Relaxed structures from a DFT study of Zr on Ru's site at the I1 stacking fault on (0001) in Ru (P63/mmc)

They can include metastable forms and reference structures, such as a clean host or a free molecule. Learned potentials proposed many of the starting structures, and made any amorphous part.

A guest at one site (Ru131Zr), relaxed in r2SCAN:
132
Lattice="8.1128 -4.6839 0 0 9.3679 0 -1.3521 0.7807 23.4827" pbc="T T T"
Ru 6.768 -3.907 2.101
Ru 2.711 -1.565 2.1
Ru 5.417 -1.566 2.099
Ru 1.359 0.777 2.114
Ru 4.063 0.777 2.1
Ru 6.768 0.776 2.104
Ru 0.007 3.118 2.101
Ru 2.712 3.118 2.099
Ru 5.414 3.119 2.101
Ru 1.358 5.461 2.101
Ru 4.064 5.46 2.104
Ru 0.008 7.802 2.099
Ru 4.064 -2.347 4.235
Ru 6.765 -2.345 4.241
Ru 0.005 -0.004 4.238
Ru 2.712 -0.005 4.236
Ru 5.416 -0.004 4.235
Ru 1.358 2.339 4.238
Ru 4.063 2.339 4.242
Ru 6.765 2.336 4.235
Ru 0.005 4.683 4.235
Ru 2.711 4.683 4.235
Ru 5.412 4.679 4.235
Ru 1.358 7.022 4.242
Ru 6.76 -3.9 6.354
Ru 5.418 -1.567 6.373
Ru 1.359 0.777 6.377
Ru 4.069 0.783 6.356
Ru 6.767 0.777 6.372
Ru -0.003 3.121 6.354
Ru 2.72 3.121 6.354
Ru 5.411 3.117 6.372
Ru 1.358 5.466 6.372
Ru 4.063 5.461 6.372
Ru 0.009 7.794 6.354
Ru 2.709 7.794 6.356
Ru 2.737 -0.019 8.436
Ru 1.355 2.373 8.438
Ru -0.025 9.349 8.438
Ru 6.778 -2.352 8.491
Ru 4.061 -2.342 8.473
Ru 5.411 -0.003 8.473
Ru 4.048 2.333 8.49
Ru 6.765 2.341 8.473
Ru 0.007 4.68 8.472
Ru 2.707 4.68 8.473
Ru 5.415 4.68 8.472
Ru 1.355 7.038 8.49
Ru 5.409 -1.561 10.656
Zr 1.352 0.781 10.656
Ru 4.142 0.782 10.658
Ru 6.759 0.778 10.656
Ru 5.409 3.123 10.656
Ru -0.042 3.198 10.654
Ru 2.749 3.201 10.656
Ru 1.352 5.465 10.656
Ru 4.058 5.467 10.656
Ru 6.675 5.463 10.654
Ru -0.045 7.729 10.656
Ru 2.746 7.732 10.658
Ru 5.406 -3.119 12.84
Ru 4.039 -0.771 12.822
Ru 6.757 -0.78 12.84
Ru 5.402 1.565 12.841
Ru 1.349 3.892 12.823
Ru 4.052 3.904 12.84
Ru 6.769 3.912 12.823
Ru -0.003 6.249 12.84
Ru 2.698 6.249 12.841
Ru -0.033 1.58 12.877
Ru 2.73 1.58 12.875
Ru 1.349 8.556 12.875
Ru 5.399 -1.556 14.94
Ru 1.346 0.784 14.936
Ru 6.754 0.784 14.941
Ru 5.406 3.128 14.941
Ru 1.346 5.464 14.941
Ru 4.05 5.468 14.941
Ru 2.708 -1.56 14.959
Ru 4.057 0.777 14.959
Ru -0.004 3.135 14.957
Ru 2.695 3.135 14.958
Ru 6.748 5.462 14.957
Ru -0.016 7.808 14.958
Ru 5.401 -3.119 17.078
Ru 1.346 -0.778 17.075
Ru 4.052 -0.778 17.072
Ru 6.754 -0.776 17.078
Ru -0.008 1.566 17.077
Ru 2.699 1.565 17.075
Ru 5.405 1.566 17.078
Ru 1.346 3.908 17.071
Ru 4.052 3.909 17.078
Ru 6.754 3.906 17.071
Ru -0.007 6.246 17.078
Ru 2.699 6.246 17.078
Ru 6.754 -3.9 19.213
Ru 2.697 -1.557 19.212
Ru 5.401 -1.557 19.214
Ru 1.346 0.784 19.199
Ru 4.049 0.785 19.212
Ru 6.753 0.785 19.209
Ru -0.006 3.127 19.213
Ru 2.697 3.127 19.214
Ru 5.403 3.126 19.212
Ru 1.346 5.468 19.212
Ru 4.049 5.469 19.209
Ru -0.008 7.811 19.214
Ru 5.407 -3.122 21.335
Ru 1.35 -0.778 21.337
Ru 4.054 -0.779 21.335
Ru 6.759 -0.78 21.335
Ru -0.001 1.562 21.337
Ru 2.701 1.561 21.337
Ru 5.406 1.562 21.338
Ru 1.351 3.904 21.334
Ru 4.053 3.904 21.336
Ru 6.76 3.904 21.334
Ru -0.002 6.247 21.336
Ru 2.702 6.247 21.338
Ru 2.706 -1.562 23.461
Ru 5.411 -1.563 23.461
Ru -1.349 0.781 23.458
Ru 1.353 0.78 23.458
Ru 4.058 0.78 23.461
Ru 0.002 3.12 23.458
Ru 2.705 3.122 23.462
Ru 5.411 3.122 23.46
Ru -1.35 5.463 23.458
Ru 1.354 5.463 23.46
Ru 4.059 5.464 23.458
Ru 0.001 7.806 23.462

A guest at one site (Ru131Zr), relaxed in r2SCAN:
132
Lattice="8.1128 -4.6839 0 0 9.3679 0 -1.3521 0.7807 23.4827" pbc="T T T"
Ru 6.769 -3.908 2.103
Ru 5.414 -1.565 2.094
Ru 1.359 0.775 2.102
Ru 4.063 0.777 2.103
Ru 6.767 0.778 2.094
Ru 0.006 3.119 2.102
Ru 2.713 3.12 2.102
Ru 5.417 3.119 2.094
Ru 1.36 5.459 2.103
Ru 4.064 5.462 2.093
Ru 0.006 7.801 2.093
Ru 2.712 7.801 2.094
Ru 6.757 -2.355 4.221
Ru 4.062 -2.346 4.234
Ru 2.724 -0.008 4.222
Ru 5.412 -0.002 4.24
Ru 4.073 2.329 4.222
Ru 6.767 2.339 4.234
Ru 0.01 4.694 4.221
Ru 2.707 4.694 4.221
Ru 5.417 4.682 4.24
Ru 1.358 7.02 4.24
Ru -0.007 9.36 4.221
Ru 1.36 2.338 4.252
Ru 1.358 0.748 6.328
Ru -0.018 3.133 6.325
Ru 2.735 3.134 6.328
Ru 6.778 -3.9 6.378
Ru 5.41 -1.562 6.364
Ru 4.052 0.783 6.377
Ru 6.763 0.78 6.364
Ru 5.419 3.122 6.365
Ru 1.358 5.448 6.378
Ru 4.067 5.464 6.363
Ru 0.006 7.798 6.363
Ru 2.71 7.798 6.365
Ru 6.717 -2.35 8.484
Ru 4.061 -2.344 8.488
Ru 2.738 -0.042 8.485
Ru 5.413 -0.002 8.479
Zr 1.356 2.34 8.54
Ru 4.109 2.334 8.485
Ru 6.765 2.339 8.488
Ru -0.015 4.726 8.484
Ru 2.729 4.729 8.484
Ru 5.413 4.681 8.479
Ru 1.357 7.024 8.479
Ru -0.026 9.324 8.484
Ru 6.782 -3.894 10.649
Ru 1.355 5.442 10.649
Ru 5.421 -1.54 10.668
Ru 1.348 0.697 10.737
Ru 4.039 0.791 10.651
Ru 6.748 0.76 10.668
Ru 5.395 3.141 10.669
Ru -0.068 3.162 10.739
Ru 2.774 3.168 10.737
Ru 4.065 5.445 10.667
Ru 0.021 7.809 10.667
Ru 2.681 7.809 10.669
Ru 5.406 -3.12 12.838
Ru 4.051 -0.776 12.836
Ru 6.747 -0.773 12.845
Ru -0.009 1.559 12.84
Ru 2.704 1.561 12.839
Ru 5.402 1.564 12.836
Ru 1.35 3.912 12.84
Ru 4.062 3.911 12.846
Ru 6.758 3.908 12.837
Ru -0.003 6.246 12.838
Ru 2.699 6.245 12.837
Ru 1.348 8.578 12.846
Ru 6.757 -3.898 14.938
Ru 5.4 -1.559 14.939
Ru 4.048 0.785 14.938
Ru 6.754 0.786 14.939
Ru 5.405 3.126 14.942
Ru 1.346 5.465 14.938
Ru 4.052 5.471 14.941
Ru -0.008 7.807 14.941
Ru 2.7 7.808 14.942
Ru 1.346 0.787 14.95
Ru -0.006 3.126 14.95
Ru 2.696 3.125 14.95
Ru 5.403 -3.119 17.076
Ru 4.051 -0.777 17.073
Ru 6.754 -0.777 17.071
Ru -0.009 1.564 17.074
Ru 2.701 1.563 17.075
Ru 5.402 1.564 17.073
Ru 1.345 3.91 17.074
Ru 4.051 3.908 17.069
Ru 6.754 3.908 17.073
Ru -0.006 6.249 17.076
Ru 2.697 6.249 17.073
Ru 1.345 8.59 17.069
Ru 6.754 -3.9 19.206
Ru 2.697 -1.557 19.208
Ru 5.402 -1.557 19.206
Ru 1.346 0.784 19.206
Ru 4.049 0.785 19.206
Ru 6.754 0.785 19.206
Ru -0.007 3.127 19.21
Ru 2.698 3.126 19.206
Ru 5.401 3.127 19.208
Ru 1.346 5.469 19.206
Ru 4.05 5.469 19.206
Ru -0.007 7.81 19.206
Ru 5.407 -3.121 21.333
Ru 1.35 -0.778 21.33
Ru 4.054 -0.779 21.332
Ru 6.76 -0.781 21.328
Ru -0.002 1.563 21.328
Ru 2.702 1.563 21.331
Ru 5.406 1.562 21.332
Ru 1.349 3.904 21.328
Ru 4.053 3.904 21.33
Ru 6.758 3.905 21.331
Ru -0.002 6.246 21.333
Ru 2.702 6.246 21.331
Ru 2.706 -1.563 23.455
Ru 5.412 -1.563 23.453
Ru -1.35 0.782 23.453
Ru 1.355 0.781 23.455
Ru 4.057 0.78 23.453
Ru 0.002 3.122 23.469
Ru 2.705 3.12 23.455
Ru 5.411 3.122 23.455
Ru -1.349 5.463 23.453
Ru 1.352 5.462 23.453
Ru 4.06 5.464 23.453
Ru 0.002 7.804 23.453

A guest at one site (Ru131Zr), relaxed in r2SCAN:
132
Lattice="8.1128 -4.6839 0 0 9.3679 0 -1.3521 0.7807 23.4827" pbc="T T T"
Ru 6.757 -3.899 2.085
Ru 5.417 -1.566 2.097
Ru 1.359 0.776 2.115
Ru 4.074 0.786 2.085
Ru 6.768 0.776 2.094
Ru -0.006 3.124 2.085
Ru 2.725 3.124 2.083
Ru 5.414 3.118 2.097
Ru 1.359 5.462 2.097
Ru 4.064 5.46 2.094
Ru 0.009 7.788 2.083
Ru 2.708 7.789 2.085
Ru 4.066 -2.345 4.234
Ru 6.773 -2.349 4.245
Ru 2.742 -0.022 4.183
Ru 5.416 -0.007 4.234
Ru 4.054 2.335 4.246
Ru 6.762 2.339 4.233
Ru 1.36 2.376 4.184
Ru 0.009 4.685 4.234
Ru 2.707 4.685 4.233
Ru 5.412 4.676 4.234
Ru 1.357 7.031 4.246
Ru -0.025 9.345 4.184
Ru 5.413 -1.564 6.379
Zr 1.358 0.777 6.391
Ru 4.111 0.783 6.381
Ru 6.766 0.777 6.383
Ru 5.416 3.12 6.379
Ru -0.023 3.158 6.379
Ru 2.74 3.158 6.379
Ru 1.358 5.459 6.379
Ru 4.062 5.461 6.383
Ru 6.719 5.467 6.379
Ru -0.012 7.758 6.379
Ru 2.729 7.758 6.381
Ru 4.067 -2.344 8.499
Ru 6.773 -2.349 8.487
Ru 2.74 -0.02 8.548
Ru 5.416 -0.008 8.499
Ru 4.052 2.335 8.487
Ru 6.759 2.339 8.499
Ru 1.357 2.378 8.546
Ru 0.007 4.687 8.499
Ru 2.706 4.687 8.499
Ru 5.41 4.676 8.499
Ru 1.356 7.033 8.487
Ru -0.029 9.345 8.546
Ru 1.35 0.782 10.629
Ru 5.409 -1.562 10.664
Ru 4.07 0.786 10.686
Ru 6.76 0.782 10.671
Ru -0.01 3.129 10.685
Ru 2.715 3.134 10.685
Ru 5.407 3.121 10.663
Ru 1.353 5.467 10.663
Ru 4.055 5.465 10.671
Ru 6.75 5.47 10.685
Ru -0.004 7.792 10.685
Ru 2.706 7.792 10.686
Ru 5.404 -3.121 12.837
Ru 1.348 -0.775 12.84
Ru 4.053 -0.779 12.836
Ru 6.757 -0.778 12.837
Ru -0.001 1.562 12.84
Ru 2.697 1.562 12.84
Ru 5.404 1.565 12.837
Ru 1.349 3.905 12.836
Ru 4.054 3.906 12.837
Ru 6.757 3.905 12.836
Ru -0.003 6.247 12.837
Ru 2.699 6.247 12.837
Ru 6.755 -3.899 14.943
Ru 2.697 -1.558 14.942
Ru 5.403 -1.558 14.938
Ru 1.345 0.785 14.937
Ru 4.05 0.785 14.942
Ru 6.754 0.784 14.94
Ru -0.007 3.125 14.943
Ru 2.699 3.125 14.942
Ru 5.404 3.127 14.937
Ru 1.346 5.467 14.937
Ru 4.05 5.469 14.94
Ru -0.005 7.81 14.942
Ru 5.402 -3.119 17.069
Ru 1.346 -0.776 17.069
Ru 4.051 -0.777 17.066
Ru 6.755 -0.777 17.069
Ru -0.005 1.564 17.072
Ru 2.697 1.565 17.069
Ru 5.403 1.564 17.069
Ru 1.346 3.907 17.066
Ru 4.05 3.907 17.068
Ru 6.755 3.907 17.066
Ru -0.007 6.249 17.068
Ru 2.699 6.248 17.069
Ru 6.756 -3.899 19.202
Ru 2.697 -1.558 19.203
Ru 5.401 -1.557 19.202
Ru 1.345 0.785 19.199
Ru 4.049 0.785 19.203
Ru 6.754 0.785 19.202
Ru -0.007 3.125 19.202
Ru 2.698 3.126 19.204
Ru 5.402 3.127 19.2
Ru 1.345 5.468 19.2
Ru 4.049 5.468 19.202
Ru -0.007 7.81 19.204
Ru 5.407 -3.121 21.325
Ru 1.349 -0.779 21.326
Ru 4.055 -0.78 21.325
Ru 6.759 -0.78 21.325
Ru -0.001 1.562 21.338
Ru 2.701 1.563 21.326
Ru 5.407 1.562 21.327
Ru 1.351 3.903 21.325
Ru 4.054 3.905 21.325
Ru 6.76 3.905 21.325
Ru -0.002 6.247 21.325
Ru 2.703 6.246 21.327
Ru 2.708 -1.564 23.449
Ru 4.06 0.779 23.449
Ru 5.409 3.12 23.448
Ru -1.351 5.465 23.448
Ru 1.355 5.465 23.448
Ru 4.056 5.463 23.448
Ru 5.411 -1.563 23.453
Ru -1.351 0.78 23.456
Ru 1.354 0.78 23.454
Ru 0.002 3.122 23.456
Ru 2.706 3.12 23.455
Ru 0.003 7.806 23.455

A guest at one site (Ru131Zr), relaxed in r2SCAN:
132
Lattice="8.1128 -4.6839 0 0 9.3679 0 -1.3521 0.7807 23.4827" pbc="T T T"
Ru 5.415 -1.565 2.107
Zr 1.359 0.777 2.113
Ru 4.115 0.783 2.108
Ru 6.768 0.776 2.108
Ru 5.417 3.119 2.106
Ru -0.024 3.159 2.107
Ru 2.743 3.16 2.108
Ru 1.359 5.459 2.106
Ru 4.064 5.461 2.108
Ru 6.717 5.467 2.107
Ru -0.013 7.754 2.108
Ru 2.732 7.755 2.108
Ru 6.775 -2.35 4.247
Ru 4.054 2.334 4.247
Ru 1.357 7.032 4.247
Ru 4.066 -2.345 4.263
Ru 2.743 -0.022 4.311
Ru 5.416 -0.007 4.263
Ru 6.763 2.339 4.262
Ru 1.36 2.375 4.309
Ru 0.01 4.683 4.262
Ru 2.708 4.684 4.262
Ru 5.414 4.676 4.262
Ru -0.025 9.345 4.309
Ru 6.758 -3.896 6.403
Ru 5.417 -1.566 6.389
Ru 1.359 0.777 6.38
Ru 4.073 0.788 6.405
Ru 6.768 0.776 6.395
Ru -0.007 3.122 6.403
Ru 2.724 3.121 6.406
Ru 5.413 3.118 6.388
Ru 1.358 5.463 6.388
Ru 4.064 5.46 6.395
Ru 0.011 7.791 6.406
Ru 2.706 7.789 6.405
Ru 4.063 -2.345 8.499
Ru 6.766 -2.345 8.497
Ru 2.709 -0.003 8.495
Ru 5.414 -0.004 8.499
Ru 1.356 2.341 8.496
Ru 4.061 2.34 8.495
Ru 6.764 2.338 8.499
Ru 0.005 4.683 8.5
Ru 2.709 4.683 8.499
Ru 5.412 4.68 8.5
Ru 1.356 7.023 8.495
Ru 0.002 9.365 8.496
Ru 1.356 0.779 10.647
Ru 2.703 -1.56 10.667
Ru 5.409 -1.562 10.668
Ru 4.054 0.78 10.667
Ru 6.762 0.78 10.661
Ru 0.001 3.125 10.668
Ru 2.704 3.122 10.669
Ru 5.409 3.125 10.664
Ru 1.35 5.463 10.664
Ru 4.058 5.463 10.661
Ru 6.759 5.463 10.668
Ru 0 7.807 10.669
Ru 5.405 -3.121 12.829
Ru 1.347 -0.777 12.829
Ru 4.053 -0.778 12.828
Ru 6.757 -0.778 12.829
Ru -0.003 1.563 12.831
Ru 2.699 1.564 12.829
Ru 5.404 1.563 12.829
Ru 1.349 3.906 12.828
Ru 4.051 3.905 12.829
Ru 6.757 3.905 12.828
Ru -0.005 6.249 12.829
Ru 2.7 6.249 12.829
Ru 6.756 -3.898 14.93
Ru 2.697 -1.557 14.931
Ru 5.402 -1.558 14.931
Ru 1.344 0.785 14.928
Ru 4.05 0.785 14.931
Ru 6.754 0.784 14.93
Ru -0.007 3.124 14.93
Ru 2.697 3.125 14.932
Ru 5.403 3.126 14.93
Ru 1.346 5.468 14.93
Ru 4.05 5.469 14.93
Ru -0.006 7.811 14.932
Ru 5.403 -3.118 17.057
Ru 1.344 -0.776 17.057
Ru 4.05 -0.777 17.056
Ru 6.754 -0.778 17.057
Ru -0.005 1.564 17.073
Ru 2.697 1.566 17.057
Ru 5.402 1.564 17.06
Ru 1.346 3.906 17.056
Ru 4.049 3.907 17.057
Ru 6.755 3.908 17.056
Ru -0.007 6.25 17.057
Ru 2.699 6.249 17.06
Ru 2.698 -1.559 19.191
Ru 5.401 -1.557 19.197
Ru 1.346 0.784 19.196
Ru 4.051 0.785 19.191
Ru 6.753 0.787 19.191
Ru -0.007 3.128 19.197
Ru 2.698 3.126 19.197
Ru 5.4 3.125 19.19
Ru 1.346 5.471 19.19
Ru 4.047 5.468 19.191
Ru 6.753 5.468 19.197
Ru -0.006 7.811 19.197
Ru 5.397 -3.112 21.309
Ru 4.056 -0.78 21.325
Ru 6.746 -0.776 21.309
Ru -0.003 1.563 21.335
Ru 2.712 1.573 21.308
Ru 5.406 1.563 21.32
Ru 1.364 3.908 21.308
Ru 4.052 3.904 21.324
Ru 6.762 3.891 21.308
Ru -0.002 6.248 21.324
Ru 2.702 6.247 21.32
Ru 1.346 8.575 21.308
Ru 2.71 -1.562 23.446
Ru 1.384 0.762 23.4
Ru 4.06 0.776 23.446
Ru 5.406 3.122 23.446
Ru 0.003 3.157 23.402
Ru 6.732 5.445 23.402
Ru -1.348 5.468 23.446
Ru 1.351 5.467 23.446
Ru 4.056 5.46 23.446
Ru 5.418 -1.567 23.461
Ru 2.698 3.117 23.461
Ru 0.002 7.815 23.461

A guest at one site (Ru131Zr), relaxed in r2SCAN:
132
Lattice="8.1128 -4.6839 0 0 9.3679 0 -1.3521 0.7807 23.4827" pbc="T T T"
Ru 2.705 -1.562 2.108
Ru 5.411 -1.566 2.122
Ru 4.066 0.781 2.122
Ru 6.771 0.773 2.123
Ru 0.007 3.11 2.108
Ru 2.716 3.118 2.123
Ru 5.423 3.123 2.108
Ru 1.356 5.457 2.122
Ru 4.062 5.465 2.122
Ru 6.735 -3.889 2.172
Ru 1.392 0.796 2.17
Ru 0.006 7.764 2.17
Ru 0.007 -0.004 4.242
Ru 4.061 -2.344 4.257
Ru 6.771 -2.332 4.272
Ru 2.721 -0.013 4.272
Ru 5.414 -0.003 4.261
Ru 4.065 2.339 4.257
Ru 6.753 2.334 4.272
Ru 1.355 2.353 4.272
Ru 0.007 4.678 4.257
Ru 2.71 4.681 4.261
Ru 5.405 4.67 4.272
Ru 1.372 7.018 4.272
Ru 6.767 -3.907 6.388
Ru 2.711 -1.565 6.389
Ru 5.413 -1.563 6.392
Ru 1.359 0.777 6.387
Ru 4.065 0.778 6.393
Ru 6.766 0.775 6.393
Ru 0.006 3.118 6.388
Ru 2.712 3.121 6.393
Ru 5.415 3.119 6.388
Ru 1.359 5.459 6.393
Ru 4.061 5.462 6.392
Ru 0.007 7.802 6.387
Ru 4.06 -2.344 8.495
Ru 6.766 -2.345 8.495
Ru 0.004 -0.002 8.483
Ru 2.708 -0.002 8.494
Ru 5.413 -0.003 8.493
Ru 1.355 2.34 8.494
Ru 4.062 2.34 8.495
Ru 6.764 2.34 8.494
Ru 0.005 4.68 8.495
Ru 2.709 4.682 8.493
Ru 5.414 4.68 8.495
Ru 1.356 7.024 8.494
Ru 6.762 -3.904 10.664
Ru 2.705 -1.562 10.658
Ru 5.407 -1.562 10.658
Ru 1.352 0.783 10.66
Ru 4.056 0.781 10.659
Ru 6.76 0.783 10.658
Ru 0.002 3.122 10.658
Ru 2.702 3.122 10.658
Ru 5.41 3.121 10.658
Ru 1.352 5.465 10.659
Ru 4.056 5.466 10.658
Ru -0.002 7.806 10.66
Ru 5.407 -3.122 12.823
Ru 1.347 -0.778 12.824
Ru 4.052 -0.778 12.824
Ru 6.757 -0.778 12.825
Ru -0.005 1.563 12.822
Ru 2.699 1.563 12.823
Ru 5.404 1.564 12.824
Ru 1.348 3.906 12.824
Ru 4.052 3.905 12.825
Ru 6.757 3.906 12.822
Ru -0.004 6.249 12.823
Ru 2.7 6.247 12.824
Ru 6.755 -3.9 14.937
Ru 2.697 -1.557 14.924
Ru 5.403 -1.558 14.924
Ru 1.345 0.784 14.925
Ru 4.05 0.784 14.926
Ru 6.755 0.784 14.925
Ru -0.008 3.125 14.925
Ru 2.699 3.126 14.925
Ru 5.402 3.128 14.925
Ru 1.346 5.468 14.926
Ru 4.051 5.468 14.924
Ru -0.006 7.811 14.925
Ru 5.401 -3.118 17.059
Ru 1.346 -0.777 17.057
Ru 4.05 -0.776 17.052
Ru 6.755 -0.778 17.058
Ru -0.005 1.565 17.059
Ru 2.7 1.565 17.052
Ru 5.402 1.563 17.051
Ru 1.347 3.908 17.051
Ru 4.051 3.907 17.058
Ru 6.755 3.905 17.059
Ru -0.006 6.247 17.052
Ru 2.697 6.249 17.052
Ru 6.753 -3.899 19.209
Ru 2.695 -1.556 19.196
Ru 5.404 -1.542 19.18
Ru 1.356 0.775 19.18
Ru 4.049 0.785 19.19
Ru 6.754 0.782 19.196
Ru -0.009 3.141 19.18
Ru 2.699 3.128 19.196
Ru 5.388 3.121 19.18
Ru 1.344 5.469 19.19
Ru 4.038 5.459 19.18
Ru 0.007 7.806 19.18
Ru 5.377 -3.104 21.273
Ru 1.342 -0.775 21.333
Ru 4.05 -0.779 21.319
Ru 6.759 -0.789 21.334
Ru 0.027 1.582 21.272
Ru 2.704 1.567 21.32
Ru 5.408 1.558 21.319
Ru 1.355 3.905 21.319
Ru 4.063 3.909 21.334
Ru 6.757 3.869 21.272
Ru -0.005 6.243 21.32
Ru 2.699 6.25 21.319
Ru 2.707 -1.563 23.461
Ru 5.391 -1.516 23.46
Zr -1.35 0.78 23.469
Ru 1.403 0.773 23.462
Ru 4.058 0.779 23.462
Ru 2.704 3.12 23.461
Ru 5.379 3.082 23.462
Ru 0.021 3.168 23.462
Ru -1.35 5.466 23.461
Ru 1.354 5.464 23.462
Ru 4.008 5.457 23.46
Ru 0.032 7.766 23.462
